Relaxed structures: P63/mmc MoTe2(0001) on P63/mmc BN(0001)

7 cells of MoTe2(0001) on 13 of BN(0001), with [1-540] along [7-5-20]; the film is strained by −3.8% and −3.8% in the plane and +3.2% along its normal. The learned potential PET-MAD placed the film on the substrate, for up to three pairs of terminations. DFT then relaxed up to 6 Å on each side of the interface, with the rest of the substrate held and the rest of the film rigid, and the same atoms of each slab alone.

The strained slab of P63/mmc MoTe2(0001) alone (28 Mo and 56 Te atoms), relaxed in r2SCAN+rVV10:
84
Lattice="-2.5023 8.6682 0 -6.2557 -6.5011 0 0 0 40.32" pbc="T T F"
Te -6.216 -6.114 7.413
Te -4.787 -3.018 7.414
Te -6.752 -0.232 7.415
Te -3.356 0.078 7.414
Te -5.322 2.865 7.416
Te -1.927 3.174 7.416
Te -3.893 5.96 7.415
Mo -6.395 -4.153 9.258
Mo -4.964 -1.057 9.258
Mo -1.57 -0.748 9.256
Mo -6.932 1.727 9.258
Mo -3.534 2.039 9.258
Mo -5.5 4.824 9.257
Mo -2.105 5.134 9.257
Te -6.215 -6.115 11.104
Te -4.786 -3.018 11.105
Te -6.752 -0.235 11.105
Te -3.356 0.077 11.103
Te -5.324 2.863 11.104
Te -1.927 3.171 11.105
Te -3.893 5.959 11.102
Te -6.4 -4.153 14.64
Te -4.971 -1.057 14.64
Te -1.575 -0.748 14.64
Te -6.937 1.729 14.64
Te -3.541 2.039 14.64
Te -5.507 4.825 14.64
Te -2.111 5.134 14.64
Mo -6.221 -6.114 16.485
Mo -4.792 -3.018 16.485
Mo -6.758 -0.232 16.485
Mo -3.362 0.078 16.485
Mo -5.328 2.864 16.485
Mo -1.932 3.174 16.485
Mo -3.898 5.96 16.485
Te -6.4 -4.152 18.332
Te -4.97 -1.057 18.332
Te -1.574 -0.747 18.332
Te -6.936 1.73 18.332
Te -3.54 2.039 18.332
Te -5.506 4.825 18.332
Te -2.11 5.135 18.332
Te -6.221 -6.102 21.977
Te -4.791 -3.006 21.977
Te -6.757 -0.22 21.977
Te -3.361 0.09 21.977
Te -5.327 2.876 21.977
Te -1.931 3.186 21.977
Te -3.897 5.972 21.977
Mo -6.399 -4.14 23.823
Mo -4.969 -1.044 23.823
Mo -1.573 -0.735 23.823
Mo -6.935 1.742 23.823
Mo -3.539 2.051 23.823
Mo -5.505 4.838 23.823
Mo -2.109 5.147 23.823
Te -6.22 -6.101 25.67
Te -4.79 -3.005 25.67
Te -6.756 -0.219 25.67
Te -3.36 0.091 25.67
Te -5.326 2.877 25.67
Te -1.93 3.187 25.67
Te -3.896 5.973 25.67
Te -6.403 -4.142 29.22
Te -4.973 -1.046 29.22
Te -1.577 -0.737 29.22
Te -6.939 1.74 29.22
Te -3.543 2.049 29.22
Te -5.509 4.836 29.22
Te -2.113 5.145 29.22
Mo -6.225 -6.102 31.066
Mo -4.795 -3.006 31.066
Mo -6.761 -0.22 31.066
Mo -3.365 0.09 31.066
Mo -5.331 2.876 31.066
Mo -1.935 3.186 31.066
Mo -3.901 5.972 31.066
Te -6.401 -4.141 32.907
Te -4.971 -1.045 32.907
Te -1.575 -0.736 32.907
Te -6.937 1.741 32.907
Te -3.541 2.05 32.907
Te -5.507 4.837 32.907
Te -2.111 5.146 32.907
